Relaxed surfaces of MoLaO4 (I41/a)

Miller indices refer to the conventional cell with roughly a = 5.4 Å, c = 11.8 Å. A slab's termination, or an adsorbate's site, needn't be the most stable one. Unless it was free, the lattice is the bulk crystal's, which may come from another functional.

A (001) slab (4 La, 4 Mo and 16 O atoms, net moment 4 μB), relaxed in r2SCAN:
24
Lattice="5.4117 0 0 0 5.4117 0 0 0 26.2061" pbc="T T F"
O 3.634 2.812 7.899
O 1.778 5.305 7.899
La 0 1.353 8.782
Mo 2.706 4.059 8.806
O 1.309 3.12 9.63
O 4.103 4.997 9.63
O 1.343 0.489 10.735
O 4.069 2.217 10.735
Mo 2.706 1.353 11.637
La 0 4.059 11.651
O 1.867 2.716 12.55
O 3.544 5.402 12.55
O 4.573 2.716 13.656
O 0.838 5.402 13.656
Mo 0 1.353 14.569
La 2.706 4.059 14.556
O 4.049 0.489 15.471
O 1.363 2.217 15.471
O 4.014 3.12 16.576
O 1.397 4.997 16.576
La 2.706 1.353 17.424
Mo 0 4.059 17.4
O 0.928 2.812 18.307
O 4.484 5.305 18.307

A (112) slab (8 La, 8 Mo and 32 O atoms, net moment 8 μB), relaxed in r2SCAN:
48
Lattice="6.9765 0 0 0 7.6532 0 0 0 28.0391" pbc="T T F"
O 2.579 4.44 8.404
O 4.672 2.53 8.636
O 5.622 6.721 8.642
O 2.092 1.545 8.817
Mo 3.089 2.99 9.247
La 6.607 1.119 9.362
La 3.345 6.715 9.358
Mo 6.487 5.283 9.83
O 0.911 6.693 9.943
O 0.145 3.501 10.001
O 4.625 5.02 10.264
O 4.546 0.732 10.749
O 2.914 3.211 11.038
O 0.173 0.835 11.766
O 2.718 6.419 11.791
O 6.957 5.286 11.951
Mo 1.019 6.878 12.157
La 0.966 3.029 12.512
Mo 4.619 1.004 12.575
La 4.344 4.766 12.585
O 5.472 2.628 12.848
O 2.915 1.4 13.17
O 5.032 6.998 13.229
O 2.428 4.375 14.004
O 1.03 7.105 14.035
O 5.403 4.482 14.81
O 0.544 2.427 14.869
O 4.963 1.199 15.191
La 2.492 0.798 15.527
Mo 5.816 2.823 15.464
La 6.091 6.714 15.454
Mo 2.44 4.601 15.883
O 3.478 6.194 16.088
O 0.74 5.061 16.248
O 3.286 2.992 16.273
O 0.544 0.615 17.001
O 5.889 3.095 17.29
O 5.81 6.46 17.775
O 3.314 0.326 18.038
O 2.547 4.787 18.096
Mo 3.948 6.197 18.209
La 3.828 2.708 18.677
La 0.113 4.765 18.682
Mo 0.369 0.837 18.792
O 1.366 2.281 19.222
O 5.763 1.297 19.403
O 4.813 4.759 19.397
O 0.879 7.04 19.635

A (101) slab (6 La, 6 Mo and 24 O atoms, net moment 6 μB), relaxed in r2SCAN with the first 12 atoms held:
36
Lattice="5.4117 0 0 -2.7058 6.4304 0 0 0 29.1404" pbc="T T F"
La -1.353 4.338 12.729
O 0.014 0.081 12.817
O 3.224 1.952 13.099
O 0.518 2.95 13.562
Mo 4.059 0.553 13.957
O -0.014 5.809 14.331
O 2.72 4.374 14.809
Mo 1.353 3.199 15.184
O 4.893 0.802 15.578
O 2.187 1.8 16.042
O -0.014 3.672 16.323
La -1.353 5.845 16.411
O -0.546 1.978 7.841
La 1.012 0.13 8.164
O 3.047 4.356 8.517
O 0.395 5.366 8.565
Mo 3.865 2.815 9.083
O 2.375 1.712 9.248
O 5.18 0.226 10.066
Mo 1.217 5.215 10.157
O -0.381 3.281 10.477
O 2.203 3.967 11.143
O -0.056 5.944 11.34
La 1.325 1.657 11.532
La 4.086 2.095 17.609
O 2.762 4.239 17.8
O 0.503 6.215 17.997
O 0.381 0.471 18.664
Mo 1.489 4.968 18.984
O 0.232 3.526 19.074
O 3.037 2.04 19.892
Mo 1.547 0.937 20.057
O 2.311 4.817 20.575
O -0.341 5.827 20.624
La -1.012 3.622 20.976
O 0.546 1.774 21.3

A (123) slab (10 La, 10 Mo and 40 O atoms, net moment 10 μB), relaxed in r2SCAN with the first 24 atoms held:
60
Lattice="6.9765 0 0 -2.0989 11.9174 0 0 0 26.7458" pbc="T T F"
O 2.921 11.723 11.402
La 5.572 2.21 11.575
O 3.05 1.916 11.847
O 5.086 9.863 11.93
Mo 2.084 0.367 12.089
O 5.478 6.742 12.18
O 0.08 4.067 12.511
Mo 3.473 10.441 12.602
O 0.471 0.945 12.762
O 2.508 8.893 12.844
La -0.015 8.598 13.116
O 0.538 11.003 13.289
O 2.921 4.35 13.456
La 3.473 6.755 13.63
O 0.951 6.461 13.902
O 5.086 2.491 13.984
Mo -0.015 4.912 14.143
O 3.379 11.287 14.235
O 4.957 8.612 14.566
Mo 3.473 3.069 14.657
O 5.349 5.49 14.816
O 2.508 1.521 14.898
La -0.015 1.226 15.171
O 0.538 3.631 15.344
O 0.767 1.778 7.18
O 4.605 11.368 8.578
Mo 0.02 1.35 8.653
O 0.955 9.257 8.673
La 2.216 11.195 9.124
O 5.18 1.544 9.155
O 5.006 7.008 9.308
La -1.226 9.49 9.531
O 0.17 5.368 10.018
Mo 1.922 7.958 9.967
O 3.277 9.18 9.958
O 0.682 2.254 10.14
O 0.142 11.411 10.473
Mo 5.572 5.928 10.551
O 4.583 4.415 10.666
O 0.275 8.079 10.854
La 2.062 4.177 11.082
O 2.58 6.487 11.099
O 0.879 8.867 15.646
La 1.396 11.177 15.664
O 3.184 7.274 15.892
O -1.124 10.939 16.079
Mo 4.863 9.426 16.195
O 3.316 3.942 16.273
O 4.875 1.182 16.605
O 3.288 9.986 16.728
O 0.182 6.173 16.788
Mo 1.536 7.396 16.778
La 4.685 5.864 17.215
O 5.429 8.346 17.438
O 0.377 1.892 17.591
La 1.243 4.159 17.622
Mo 5.537 2.086 18.093
O 2.504 6.097 18.073
O 5.829 3.985 18.168
O 4.79 1.658 19.566
